Relaxed structures from a DFT study of Na on Ga's site at the threading mixed (a+c) dislocation in GaN (P63mc)

They can include metastable forms and reference structures, such as a clean host or a free molecule. Learned potentials proposed many of the starting structures, and made any amorphous part.

The defect in the dipole's cell (Ga335N336Na, net moment 2 μB), relaxed in r2SCAN:
672
Lattice="19.2073 -19.3712 2.4399 18.9034 19.3712 -3.2153 0 0 10.3674" pbc="T T T"
N 16.974 11.968 -1.865
N 21.713 9.214 -1.774
N 20.179 11.984 -1.753
N 23.344 11.993 -1.789
N 15.689 14.771 -1.803
Ga 13.67 10.188 -1.593
N 18.787 14.778 -1.635
N 21.95 14.763 -1.626
Ga 28.042 7.446 -1.498
Ga 26.451 10.16 -1.366
N 20.657 17.543 -1.411
N 17.489 17.585 -1.392
Ga 16.896 10.111 -1.283
Ga 15.368 12.966 -1.318
Ga 24.913 7.422 -1.196
Ga 23.301 10.157 -1.176
Ga 24.943 12.914 -1.18
Ga 26.62 4.712 -1.116
Ga 18.548 7.35 -1.146
Ga 21.757 7.388 -1.085
Ga 20.115 10.134 -1.149
Ga 18.58 12.907 -1.128
Ga 21.781 12.908 -1.084
Ga 17.176 15.694 -0.981
Ga 20.334 4.614 -0.915
Ga 23.51 4.646 -0.935
Ga 20.391 15.677 -0.922
Ga 28.598 2.074 -0.775
Ga 25.458 1.909 -0.69
Ga 19.11 18.456 -0.684
Ga 35.36 0.982 -0.568
Ga 32.217 1.249 -0.557
Ga 19.138 1.827 -0.628
Ga 22.298 1.867 -0.634
Ga 30.325 -0.543 -0.451
N 32.571 4.778 -0.352
Ga 24.204 -0.887 -0.33
Ga 27.347 -0.818 -0.343
N 7.083 4.639 -0.287
Ga 12.853 0.541 -0.132
Ga 34.177 3.784 -0.084
N 10.357 4.576 -0.125
N 8.858 7.389 -0.085
Ga 9.889 0.843 0.028
Ga 6.743 0.913 0.041
Ga 3.583 0.922 0.063
N 10.513 10.195 0.051
Ga 29.362 -3.591 0.156
N 12.12 7.327 0.195
Ga 16.785 -3.798 0.314
Ga 5.45 3.696 0.264
Ga 8.659 3.666 0.324
N 29.56 4.788 0.284
N 13.719 4.412 0.392
Ga 7.21 6.467 0.441
N 27.983 7.464 0.442
N 13.718 10.197 0.383
Ga 11.93 3.58 0.547
Ga 31.187 -6.322 0.598
Ga 10.43 6.417 0.62
N 15.328 7.293 0.575
N 26.408 10.18 0.578
N 12.203 -4.774 0.727
Ga 31.197 4.065 0.735
N 16.917 10.131 0.684
N 15.376 12.996 0.658
Ga 15.394 -6.588 0.834
N 26.598 4.684 0.826
N 18.566 7.334 0.817
N 24.894 7.415 0.75
Ga 12.082 9.214 0.828
N 20.117 10.138 0.809
N 23.281 10.166 0.774
N 18.577 12.925 0.835
N 24.899 12.945 0.768
N 10.643 -7.44 0.888
N 17.128 4.509 0.92
Ga 29.608 6.599 0.896
N 21.761 7.375 0.869
N 21.756 12.93 0.87
Na 32.791 -3.729 1.001
N 20.363 4.583 1.045
N 23.525 4.621 1.016
Ga 13.674 6.297 1
Ga 13.687 12.085 1.014
N 17.15 15.745 0.993
N 20.344 15.712 1.034
Ga 13.842 -9.271 1.079
N 33.552 -1.547 1.132
Ga 28.018 9.27 1.067
N 7.554 -7.391 1.24
Ga 13.844 -4.06 1.186
N 28.653 2.001 1.178
Ga 15.271 9.189 1.168
Ga 12.275 -6.585 1.337
N 9.232 -4.669 1.269
N 16.011 1.638 1.346
N 19.167 1.782 1.331
N 22.332 1.834 1.324
N 25.497 1.871 1.269
Ga 26.502 6.53 1.322
Ga 24.879 9.248 1.345
Ga 16.931 11.995 1.345
N 19.063 18.504 1.271
N 35.39 1.062 1.387
N 32.234 1.361 1.377
Ga 28.197 3.832 1.421
Ga 16.949 6.408 1.394
Ga 18.507 9.205 1.399
Ga 23.342 11.992 1.445
Ga 15.454 14.837 1.415
Ga 10.691 -9.242 1.506
N 6.173 -4.61 1.5
N 30.321 -0.542 1.473
Ga 20.187 6.453 1.546
Ga 23.37 6.479 1.522
Ga 21.715 9.227 1.456
Ga 20.158 11.981 1.471
N 11.206 -1.987 1.562
N 24.237 -0.924 1.625
N 27.376 -0.859 1.609
Ga 15.606 3.513 1.579
Ga 21.916 14.748 1.602
Ga 18.718 14.753 1.57
N 8.069 -1.851 1.685
N 14.762 -1.367 1.699
N 17.899 -1.057 1.718
N 21.075 -0.964 1.656
Ga 18.808 3.656 1.739
Ga 25.136 3.731 1.687
Ga 9.165 -6.506 1.783
N 4.913 -1.831 1.767
Ga 35.181 -0.83 1.817
N 12.835 0.57 1.797
Ga 21.995 3.699 1.768
N 34.146 3.872 1.849
Ga 17.451 17.547 1.821
Ga 20.621 17.517 1.814
Ga 10.834 -3.824 1.851
N 23.013 -3.71 1.93
N 19.862 -3.749 2.013
N 26.211 -3.67 1.959
Ga 32.14 -0.591 1.967
N 3.609 0.946 2.017
N 6.768 0.94 1.995
N 9.904 0.882 1.979
Ga 23.966 0.95 2.043
Ga 27.154 1.028 1.992
N 23.076 -14.724 2.127
N 24.802 -6.46 2.145
Ga 7.775 -3.709 2.137
N 29.484 -3.563 2.138
Ga 17.669 0.832 2.099
Ga 20.803 0.912 2.073
Ga 30.36 1.459 2.058
N 19.908 -14.717 2.208
N 24.826 -11.972 2.241
N 23.263 -9.227 2.248
N 21.613 -6.487 2.178
Ga 14.656 0.579 2.243
Ga 33.866 2.017 2.174
N 5.475 3.72 2.221
N 21.63 -11.98 2.271
N 26.479 -9.203 2.29
N 28.038 -6.402 2.266
N 16.764 -3.883 2.25
Ga 4.648 -3.69 2.261
N 8.691 3.699 2.286
N 16.788 -14.656 2.412
N 18.474 -11.968 2.443
N 20.088 -9.247 2.358
N 18.466 -6.539 2.369
Ga 19.549 -1.883 2.433
Ga 22.708 -1.839 2.374
Ga 25.872 -1.791 2.366
Ga 29.051 -1.669 2.35
Ga 12.88 -1.396 2.402
Ga 9.712 -1.002 2.384
N 7.229 6.484 2.401
Ga 16.389 -2.035 2.529
Ga 3.367 -0.92 2.501
Ga 6.533 -0.929 2.455
N 11.964 3.598 2.506
Ga 19.628 -18.445 2.555
N 16.933 -9.258 2.624
N 31.318 -6.285 2.587
Ga 24.645 -4.587 2.646
N 31.068 3.773 2.553
N 10.465 6.431 2.586
Ga 21.485 -15.681 2.737
Ga 21.478 -4.623 2.678
Ga 11.568 1.703 2.708
Ga 8.393 1.82 2.722
Ga 5.224 1.852 2.716
N 15.334 -11.938 2.767
Ga 23.227 -7.373 2.827
N 15.336 -6.562 2.773
Ga 27.887 -4.509 2.751
Ga 2.062 1.851 2.751
N 29.545 6.537 2.835
N 12.119 9.201 2.801
Ga 18.348 -15.67 2.865
Ga 23.224 -12.907 2.851
Ga 21.694 -10.153 2.934
Ga 24.869 -10.128 2.894
Ga 20.082 -7.411 2.945
Ga 26.43 -7.332 2.863
Ga 18.381 -4.684 2.853
Ga 7.103 4.613 2.935
Ga 32.679 4.689 2.897
Ga 20.065 -12.916 2.951
Ga 28.078 -10.118 3.005
N 13.784 -9.243 3.019
N 13.725 -3.782 3.004
N 13.737 6.302 2.978
N 27.97 9.24 3.008
N 13.723 12.083 2.99
Ga 18.55 -10.162 3.123
Ga 29.667 -7.279 3.069
Ga 10.363 4.536 3.088
Ga 8.847 7.375 3.132
N 15.306 9.181 3.141
Ga 16.941 -12.884 3.196
N 12.203 -11.9 3.214
Ga 16.964 -7.441 3.236
Ga 31.195 -4.414 3.215
N 12.213 -6.53 3.277
Ga 15.315 -4.724 3.328
N 26.448 6.484 3.266
N 24.853 9.229 3.292
Ga 10.479 10.184 3.262
N 16.964 12.003 3.313
N 10.636 -9.211 3.447
N 28.099 3.74 3.361
N 16.978 6.385 3.361
Ga 12.081 7.306 3.404
N 18.526 9.198 3.361
N 21.713 9.214 3.409
N 20.178 11.986 3.43
N 23.344 11.993 3.395
N 15.555 14.861 3.416
Ga 15.412 -10.144 3.457
N 33.064 -3.468 3.451
N 15.54 3.523 3.516
Ga 29.698 4.746 3.53
N 20.18 6.428 3.503
N 23.338 6.446 3.473
N 18.777 14.769 3.534
Ga 13.832 -12.805 3.613
N 25.071 3.677 3.634
Ga 13.758 4.425 3.628
Ga 13.674 10.184 3.595
N 21.947 14.761 3.556
Ga 13.838 -7.447 3.674
N 9.106 -6.465 3.727
N 18.766 3.624 3.698
N 21.946 3.656 3.722
Ga 28.041 7.447 3.686
N 10.739 -3.74 3.786
N 35.126 -0.794 3.774
Ga 15.294 7.302 3.785
Ga 26.451 10.161 3.817
N 20.655 17.541 3.771
N 17.488 17.593 3.784
Ga 12.264 -10.11 3.879
N 32.096 -0.546 3.9
Ga 16.894 10.126 3.898
Ga 15.347 12.955 3.861
Ga 12.352 -4.73 3.973
N 17.62 0.79 4.048
N 20.75 0.863 4.027
N 23.904 0.898 3.999
N 27.088 0.973 3.954
N 30.295 1.358 3.999
Ga 18.546 7.355 4.037
Ga 24.912 7.423 3.988
Ga 20.116 10.135 4.035
Ga 23.301 10.158 4.008
Ga 24.943 12.914 4.003
Ga 10.708 -7.419 4.132
N 7.708 -3.66 4.083
N 33.852 2.1 4.124
Ga 17.082 4.562 4.133
Ga 26.618 4.714 4.067
Ga 21.757 7.389 4.099
Ga 18.584 12.901 4.065
Ga 21.782 12.907 4.1
N 4.593 -3.65 4.212
N 14.619 0.549 4.176
Ga 23.509 4.647 4.248
Ga 17.248 15.714 4.22
N 22.656 -1.889 4.328
N 25.822 -1.843 4.321
N 28.975 -1.75 4.308
Ga 33.477 -1.704 4.326
N 12.827 -1.325 4.337
N 9.654 -0.951 4.343
Ga 20.333 4.616 4.268
Ga 20.395 15.676 4.262
N 19.498 -1.937 4.387
N 6.475 -0.883 4.41
Ga 28.591 2.085 4.409
N 19.651 -18.412 4.51
Ga 7.578 -7.389 4.481
Ga 9.259 -4.693 4.513
N 16.387 -2.114 4.479
N 3.314 -0.878 4.455
Ga 22.298 1.867 4.55
Ga 25.457 1.91 4.494
Ga 19.118 18.462 4.503
N 21.424 -4.665 4.63
N 24.608 -4.622 4.603
Ga 35.357 0.988 4.604
Ga 32.215 1.271 4.625
Ga 15.987 1.717 4.568
Ga 19.138 1.827 4.556
N 21.502 -15.657 4.69
Ga 6.161 -4.624 4.736
N 27.851 -4.55 4.717
Ga 30.326 -0.517 4.736
N 11.505 1.786 4.666
N 2.011 1.893 4.704
N 5.179 1.892 4.67
N 8.353 1.866 4.678
N 18.354 -15.629 4.813
N 23.231 -12.891 4.805
N 23.204 -7.39 4.782
N 26.427 -7.35 4.826
N 18.303 -4.742 4.797
Ga 11.154 -2.072 4.795
Ga 27.351 -0.812 4.843
N 32.574 4.785 4.833
N 20.057 -12.897 4.9
N 21.676 -10.151 4.884
N 24.871 -10.126 4.851
N 20.035 -7.431 4.892
Ga 8.035 -1.883 4.912
Ga 14.734 -1.283 4.937
Ga 17.879 -0.994 4.94
Ga 21.05 -0.924 4.882
Ga 24.209 -0.888 4.854
N 7.083 4.638 4.896
N 28.096 -10.124 4.969
N 29.686 -7.315 5.039
Ga 4.881 -1.853 4.995
N 16.91 -12.859 5.137
N 18.513 -10.162 5.067
N 31.12 -4.45 5.117
Ga 12.853 0.541 5.051
Ga 34.179 3.79 5.101
N 10.356 4.575 5.059
N 8.857 7.387 5.098
N 16.895 -7.472 5.178
Ga 19.849 -3.709 5.245
Ga 22.988 -3.678 5.158
Ga 26.173 -3.636 5.179
Ga 9.889 0.842 5.211
Ga 3.581 0.921 5.246
Ga 6.742 0.913 5.225
N 10.511 10.188 5.231
Ga 18.121 -17.49 5.281
N 15.197 -4.813 5.265
Ga 23.113 -14.75 5.357
Ga 19.964 -14.749 5.443
N 15.355 -10.161 5.397
Ga 21.614 -6.462 5.41
Ga 24.787 -6.436 5.372
Ga 29.417 -3.546 5.35
Ga 5.45 3.695 5.447
N 12.119 7.324 5.378
Ga 21.662 -11.989 5.504
Ga 24.838 -11.979 5.467
Ga 23.27 -9.217 5.478
Ga 26.467 -9.197 5.512
Ga 28.007 -6.386 5.488
Ga 16.787 -3.798 5.497
Ga 8.659 3.665 5.508
N 29.554 4.795 5.468
N 13.764 -12.842 5.553
Ga 20.116 -9.238 5.594
N 13.763 -7.482 5.614
Ga 18.489 -6.51 5.61
N 13.719 4.411 5.575
Ga 7.209 6.465 5.624
N 27.981 7.467 5.626
N 13.721 10.188 5.569
Ga 16.866 -14.703 5.652
Ga 18.528 -11.985 5.682
Ga 11.93 3.579 5.731
N 12.202 -10.139 5.818
Ga 31.252 -6.297 5.798
Ga 10.429 6.415 5.804
N 15.328 7.289 5.759
N 26.408 10.181 5.762
N 15.388 12.973 5.822
Ga 16.982 -9.267 5.866
N 12.204 -4.774 5.911
Ga 31.194 4.084 5.915
N 24.893 7.415 5.934
N 16.921 10.125 5.863
Ga 15.403 -11.971 6.009
Ga 15.395 -6.588 6.018
N 26.597 4.685 6.01
N 18.567 7.332 6
Ga 12.081 9.211 6.012
N 20.118 10.137 5.993
N 23.281 10.166 5.958
N 18.581 12.925 6.025
N 24.9 12.945 5.952
N 10.643 -7.44 6.072
N 17.128 4.508 6.104
Ga 29.606 6.604 6.081
N 21.761 7.375 6.053
N 21.758 12.93 6.054
N 20.363 4.582 6.228
N 23.525 4.62 6.2
Ga 13.674 6.295 6.183
Ga 13.692 12.075 6.207
N 20.353 15.711 6.216
N 17.186 15.751 6.163
Ga 13.842 -9.271 6.262
N 33.54 -1.595 6.287
Ga 28.018 9.272 6.251
N 7.554 -7.39 6.423
Ga 13.845 -4.06 6.369
N 28.654 2.003 6.363
Ga 15.273 9.184 6.353
Ga 12.273 -11.933 6.457
Ga 12.275 -6.585 6.521
N 9.231 -4.669 6.453
N 16.011 1.638 6.53
N 19.167 1.782 6.515
N 22.332 1.834 6.507
N 25.498 1.871 6.453
Ga 26.501 6.531 6.506
Ga 24.879 9.248 6.529
Ga 16.937 11.981 6.537
N 19.07 18.505 6.455
N 35.382 1.058 6.564
N 32.251 1.333 6.566
Ga 28.196 3.833 6.606
Ga 16.95 6.406 6.578
Ga 18.509 9.202 6.583
Ga 21.716 9.226 6.64
Ga 23.344 11.991 6.629
Ga 10.691 -9.242 6.69
N 6.172 -4.61 6.683
Ga 33.455 -3.425 6.699
N 11.206 -1.987 6.745
N 30.318 -0.541 6.661
Ga 20.188 6.452 6.729
Ga 23.37 6.479 6.706
Ga 20.161 11.979 6.657
Ga 15.531 14.778 6.673
N 21.075 -0.964 6.839
N 24.236 -0.924 6.808
N 27.374 -0.858 6.793
Ga 15.606 3.512 6.763
Ga 21.922 14.747 6.788
Ga 18.734 14.752 6.777
N 8.068 -1.851 6.868
N 14.762 -1.367 6.883
N 17.899 -1.057 6.901
Ga 18.809 3.655 6.923
Ga 25.136 3.731 6.871
Ga 9.165 -6.506 6.967
Ga 10.834 -3.824 7.034
N 4.912 -1.831 6.95
Ga 35.205 -0.81 7.007
N 12.835 0.569 6.981
Ga 21.995 3.699 6.952
N 34.146 3.869 7.035
Ga 17.465 17.543 7.02
Ga 20.626 17.517 7
N 23.014 -3.71 7.113
N 26.212 -3.672 7.139
N 18.063 -17.445 7.234
N 19.862 -3.749 7.196
Ga 32.131 -0.579 7.156
N 3.608 0.946 7.201
N 6.767 0.94 7.179
N 9.904 0.881 7.163
Ga 23.966 0.95 7.227
Ga 27.157 1.029 7.177
Ga 30.372 1.482 7.245
N 23.075 -14.724 7.311
N 24.803 -6.461 7.329
Ga 7.775 -3.709 7.321
N 29.482 -3.573 7.31
Ga 17.669 0.832 7.282
Ga 20.803 0.912 7.257
N 19.908 -14.716 7.392
N 24.826 -11.972 7.424
N 23.263 -9.227 7.431
N 21.613 -6.487 7.361
N 16.765 -3.883 7.434
Ga 4.647 -3.691 7.445
Ga 14.656 0.578 7.427
Ga 33.864 2.018 7.362
N 5.473 3.718 7.405
N 21.63 -11.979 7.455
N 20.089 -9.247 7.541
N 26.478 -9.205 7.473
N 28.04 -6.408 7.453
Ga 25.87 -1.792 7.548
Ga 29.048 -1.672 7.534
N 8.69 3.698 7.47
N 16.789 -14.652 7.595
N 18.475 -11.967 7.626
N 18.467 -6.538 7.553
Ga 19.549 -1.883 7.616
Ga 22.707 -1.839 7.557
Ga 12.88 -1.397 7.585
Ga 9.712 -1.002 7.568
Ga 6.533 -0.93 7.638
N 7.226 6.479 7.584
Ga 19.625 -18.445 7.736
Ga 16.389 -2.035 7.712
Ga 3.368 -0.92 7.685
N 11.964 3.597 7.689
N 31.065 3.754 7.729
N 16.934 -9.257 7.808
N 31.328 -6.327 7.762
Ga 24.644 -4.587 7.828
N 10.464 6.428 7.77
Ga 21.484 -15.681 7.921
Ga 21.478 -4.623 7.862
Ga 27.883 -4.512 7.933
Ga 11.568 1.702 7.891
Ga 8.393 1.819 7.906
Ga 2.062 1.852 7.935
Ga 5.224 1.851 7.899
Ga 18.348 -15.668 8.048
Ga 23.224 -12.908 8.035
N 15.335 -11.935 7.951
Ga 23.227 -7.374 8.011
Ga 26.429 -7.335 8.048
N 15.336 -6.561 7.956
Ga 18.381 -4.684 8.037
N 29.545 6.533 8.02
N 12.114 9.194 7.985
Ga 20.066 -12.915 8.135
Ga 21.694 -10.153 8.118
Ga 24.869 -10.129 8.078
Ga 20.082 -7.41 8.129
Ga 7.102 4.61 8.119
Ga 32.674 4.681 8.08
Ga 28.077 -10.122 8.187
N 13.784 -9.242 8.202
N 13.726 -3.781 8.187
N 13.736 6.298 8.161
N 27.97 9.239 8.192
N 13.704 12.087 8.181
Ga 18.551 -10.161 8.307
Ga 29.669 -7.291 8.253
Ga 10.363 4.533 8.272
Ga 8.843 7.367 8.316
N 15.303 9.177 8.325
Ga 16.942 -12.881 8.379
N 12.203 -11.898 8.398
Ga 16.965 -7.44 8.42
Ga 31.211 -4.454 8.381
Ga 10.466 10.163 8.446
N 12.213 -6.529 8.46
Ga 15.316 -4.723 8.511
N 28.102 3.734 8.547
N 16.977 6.383 8.545
N 26.449 6.482 8.45
N 18.531 9.188 8.544
N 24.853 9.229 8.476
Ga 15.412 -10.142 8.641
N 10.636 -9.21 8.631
N 33.144 -3.542 8.555
Ga 12.081 7.303 8.588
N 15.54 3.521 8.7
Ga 29.702 4.741 8.713
N 20.182 6.425 8.687
N 23.339 6.445 8.656
Ga 13.833 -12.799 8.798
N 25.072 3.677 8.818
Ga 13.758 4.423 8.812
Ga 13.838 -7.446 8.858
N 9.107 -6.465 8.91
N 18.767 3.623 8.882
N 21.947 3.655 8.906
N 10.739 -3.74 8.97
N 35.136 -0.803 8.952
Ga 15.292 7.3 8.969
Ga 12.265 -10.108 9.062
N 32.109 -0.591 9.09
N 27.089 0.97 9.138
Ga 12.352 -4.73 9.156
N 17.62 0.79 9.232
N 20.749 0.863 9.211
N 23.904 0.898 9.183
N 30.301 1.334 9.181
Ga 10.709 -7.419 9.316
N 7.71 -3.659 9.266
N 33.851 2.087 9.309
Ga 17.081 4.561 9.317
N 4.596 -3.65 9.395
N 14.619 0.549 9.36
N 22.652 -1.889 9.511
N 25.813 -1.844 9.504
N 28.963 -1.765 9.489
N 12.827 -1.325 9.521
N 9.654 -0.951 9.527
N 19.496 -1.937 9.571
Ga 33.515 -1.725 9.566
N 3.317 -0.877 9.638
N 6.476 -0.882 9.593
N 19.649 -18.41 9.692
Ga 7.578 -7.388 9.664
Ga 9.26 -4.693 9.697
N 16.386 -2.114 9.663
N 21.417 -4.666 9.813
N 24.587 -4.625 9.785
Ga 15.986 1.717 9.751
N 11.505 1.786 9.849
N 21.5 -15.657 9.874
Ga 6.164 -4.624 9.92
N 27.79 -4.563 9.894
N 2.013 1.893 9.888
N 5.18 1.892 9.854
N 8.354 1.867 9.862
N 18.351 -15.631 9.997
N 23.229 -12.893 9.988
N 24.866 -10.131 10.035
N 23.198 -7.393 9.965
N 26.413 -7.36 10.009
N 18.3 -4.743 9.981
Ga 11.154 -2.072 9.979
N 20.055 -12.899 10.084
N 21.674 -10.153 10.068
N 20.032 -7.432 10.076
Ga 8.036 -1.883 10.096
Ga 14.734 -1.283 10.121
Ga 17.878 -0.994 10.123
Ga 21.048 -0.924 10.066
N 28.086 -10.139 10.151
N 29.65 -7.36 10.22
N 30.934 -4.563 10.216
Ga 4.883 -1.853 10.179
N 16.909 -12.86 10.321
N 18.511 -10.163 10.251
Ga 22.977 -3.678 10.342
N 16.893 -7.473 10.362
N 15.195 -4.814 10.449
Ga 19.845 -3.71 10.429
Ga 26.146 -3.638 10.363
Ga 18.12 -17.49 10.465
Ga 23.111 -14.751 10.54
Ga 19.963 -14.75 10.627
N 15.354 -10.163 10.582
Ga 21.61 -6.463 10.593
Ga 24.779 -6.437 10.555
N 13.761 -12.848 10.738
Ga 21.661 -11.99 10.688
Ga 24.836 -11.982 10.651
Ga 23.268 -9.219 10.661
Ga 26.462 -9.203 10.695
Ga 27.992 -6.395 10.663
Ga 16.864 -14.703 10.837
Ga 20.115 -9.239 10.778
N 13.762 -7.482 10.798
Ga 18.488 -6.511 10.794
Ga 18.527 -11.985 10.866
N 12.201 -10.141 11.002
Ga 16.981 -9.268 11.049
Ga 15.4 -11.973 11.193
Ga 12.272 -11.935 11.641
N 18.063 -17.449 12.417
